Relaxed crystal structures

CsTaTeO6 (Imma), relaxed in HSE06:
{"group": "Imma", "cell": {"a": 7.352, "b": 7.223, "c": 10.316}, "sites": [["Cs", "4e", 0, 0.25, 0.6216], ["Te", "4a", 0, 0, 0], ["Ta", "4c", 0.25, 0.25, 0.25], ["O", "4e", 0, 0.25, 0.9315], ["O", "4e", 0, 0.25, 0.3128], ["O", "16j", 0.1846, 0.0563, 0.122]]}

RbTaTeO6 (Imma), relaxed in HSE06:
{"group": "Imma", "cell": {"a": 7.322, "b": 7.199, "c": 10.275}, "sites": [["Rb", "4e", 0, 0.25, 0.6219], ["Te", "4a", 0, 0, 0], ["Ta", "4c", 0.25, 0.25, 0.25], ["O", "4e", 0, 0.25, 0.9306], ["O", "4e", 0, 0.25, 0.3143], ["O", "16j", 0.1858, 0.055, 0.1221]]}

Rb2Ta2WTeO12 (C2/m), relaxed in HSE06:
{"group": "I2/m", "cell": {"a": 7.244, "b": 7.329, "c": 10.307, "beta": 90.42}, "sites": [["Rb", "4i", 0.2554, 0, 0.6207], ["Te", "2a", 0, 0, 0], ["W", "2d", 0.5, 0, 0], ["Ta", "4e", 0.25, 0.25, 0.25], ["O", "4i", 0.2492, 0, 0.9372], ["O", "4i", 0.2525, 0, 0.3149], ["O", "8j", 0.0548, 0.1859, 0.1221], ["O", "8j", 0.4408, 0.1814, 0.1228]]}

Rb2Ta2MoTeO12 (C2), relaxed in HSE06:
{"group": "C2", "cell": {"a": 12.534, "b": 7.305, "c": 7.231, "beta": 123.88}, "sites": [["Rb", "4c", 0.1193, 0, 0.8581], ["Ta", "4c", 0.238, 0.231, 0.4665], ["Mo", "2a", 0, 0.5073, 0], ["Te", "2b", 0, 0.4768, 0.5], ["O", "4c", 0.0604, 0.4779, 0.8101], ["O", "4c", 0.1208, 0.2897, 0.5629], ["O", "4c", 0.1224, 0.2946, 0.1721], ["O", "4c", 0.122, 0.6616, 0.1835], ["O", "4c", 0.1218, 0.6633, 0.5688], ["O", "4c", 0.1873, 0.9765, 0.4412]]}

TlTaO4 (P2/c), relaxed in HSE06:
{"group": "P2/c", "cell": {"a": 4.959, "b": 5.922, "c": 5.218, "beta": 92.35}, "sites": [["Tl", "2f", 0.5, 0.6864, 0.25], ["Ta", "2e", 0, 0.1699, 0.25], ["O", "4g", 0.2072, 0.9015, 0.443], ["O", "4g", 0.255, 0.3737, 0.3963]]}

KTaTeO6 (Imma), relaxed in HSE06:
{"group": "Imma", "cell": {"a": 7.305, "b": 7.186, "c": 10.254}, "sites": [["K", "4e", 0, 0.25, 0.6216], ["Te", "4a", 0, 0, 0], ["Ta", "4c", 0.25, 0.25, 0.25], ["O", "4e", 0, 0.25, 0.9301], ["O", "4e", 0, 0.25, 0.3152], ["O", "16j", 0.1864, 0.0542, 0.1221]]}

RbKTa2Te2O12 (Imm2), relaxed in HSE06:
{"group": "Imm2", "cell": {"a": 7.311, "b": 7.194, "c": 10.262}, "sites": [["K", "2a", 0, 0, 0.6199], ["Rb", "2b", 0, 0.5, 0.3773], ["Te", "4d", 0, 0.25, 0], ["Ta", "4c", 0.2501, 0, 0.2501], ["O", "2a", 0, 0, 0.9301], ["O", "2b", 0, 0.5, 0.0694], ["O", "2a", 0, 0, 0.3153], ["O", "2b", 0, 0.5, 0.6854], ["O", "8e", 0.1863, 0.1957, 0.1221], ["O", "8e", 0.1859, 0.3049, 0.8779]]}

RbKTa2Te2O12 (Imm2), relaxed in r2SCAN:
{"group": "Imm2", "cell": {"a": 7.318, "b": 7.209, "c": 10.278}, "sites": [["K", "2a", 0, 0, 0.6181], ["Rb", "2b", 0, 0.5, 0.3773], ["Te", "4d", 0, 0.25, 0], ["Ta", "4c", 0.2501, 0, 0.2501], ["O", "2a", 0, 0, 0.9288], ["O", "2b", 0, 0.5, 0.0708], ["O", "2a", 0, 0, 0.3156], ["O", "2b", 0, 0.5, 0.6853], ["O", "8e", 0.1873, 0.196, 0.1223], ["O", "8e", 0.1869, 0.3046, 0.8778]]}

K2Ta2MoTeO12 (C2), relaxed in HSE06:
{"group": "C2", "cell": {"a": 12.526, "b": 7.298, "c": 7.225, "beta": 123.78}, "sites": [["K", "4c", 0.1062, 0.025, 0.8481], ["Ta", "4c", 0.2397, 0.2127, 0.4664], ["Mo", "2a", 0, 0.4874, 0], ["Te", "2b", 0, 0.4556, 0.5], ["O", "4c", 0.0603, 0.4531, 0.8101], ["O", "4c", 0.1199, 0.2669, 0.5608], ["O", "4c", 0.1222, 0.2718, 0.1711], ["O", "4c", 0.1216, 0.6405, 0.1841], ["O", "4c", 0.1218, 0.6414, 0.5698], ["O", "4c", 0.1872, 0.9564, 0.4414]]}

SnTa2TeO10 (P1), relaxed in r2SCAN:
{"group": "P1", "cell": {"a": 6.852, "b": 4.824, "c": 5.469, "alpha": 90.4, "beta": 102.66, "gamma": 109.43}, "sites": [["Ta", "1a", 0.28, 0.386, 0.25], ["Ta", "1a", 0.2724, 0.8912, 0.7522], ["Te", "1a", 0.718, 0.5977, 0.7009], ["Sn", "1a", 0.7231, 0.1132, 0.2032], ["O", "1a", 0.0207, 0.1099, 0.2422], ["O", "1a", -0.0041, 0.8988, 0.7334], ["O", "1a", 0.232, 0.5578, 0.9482], ["O", "1a", 0.233, 0.6856, 0.4505], ["O", "1a", 0.8021, 0.4866, 0.0184], ["O", "1a", 0.8098, 0.3365, 0.5405], ["O", "1a", 0.6063, 0.7148, 0.3713], ["O", "1a", 0.6035, 0.867, 0.8483], ["O", "1a", 0.4219, 0.2866, 0.6125], ["O", "1a", 0.4141, 0.1326, 0.1026]]}

KTlTa2Te2O12 (Imm2), relaxed in HSE06:
{"group": "Imm2", "cell": {"a": 7.315, "b": 7.191, "c": 10.274}, "sites": [["K", "2a", 0, 0, 0.6469], ["Tl", "2b", 0, 0.5, 0.4053], ["Te", "4d", 0, 0.2504, 0.0012], ["Ta", "4c", 0.2496, 0, 0.251], ["O", "2a", 0, 0, 0.9311], ["O", "2b", 0, 0.5, 0.0698], ["O", "2a", 0, 0, 0.314], ["O", "2b", 0, 0.5, 0.6839], ["O", "8e", 0.1875, 0.195, 0.1216], ["O", "8e", 0.1844, 0.3047, 0.8774]]}

RbKTa2Te2O12 (C2221), relaxed in HSE06:
{"group": "C222_1", "cell": {"a": 10.264, "b": 10.261, "c": 10.268}, "sites": [["K", "4a", 0.2335, 0, 0], ["Rb", "4b", 0, 0.2523, 0.25], ["Te", "8c", 0.8763, 0.1239, 0.875], ["Ta", "8c", 0.125, 0.3751, 0.8749], ["O", "4a", 0.949, 0, 0], ["O", "4a", 0.5623, 0, 0], ["O", "4b", 0, 0.9487, 0.25], ["O", "4b", 0, 0.5623, 0.25], ["O", "8c", 0.7564, 0.1899, 0.9977], ["O", "8c", 0.7586, -0.0021, 0.8095], ["O", "8c", 0.8105, 0.2442, 0.7529], ["O", "8c", 1.0033, 0.2407, 0.94]]}

RbKTa2Te2O12 (P312), relaxed in HSE06:
{"group": "P312", "cell": {"a": 5.296, "c": 12.283}, "sites": [["K", "1a", 0, 0, 0], ["Rb", "1b", 0, 0, 0.5], ["Ta", "2h", "1/3", "2/3", 0.2421], ["Te", "2i", "2/3", "1/3", 0.2425], ["O", "6l", 0.3967, 0.0098, 0.1542], ["O", "6l", 0.9908, 0.601, 0.3309]]}
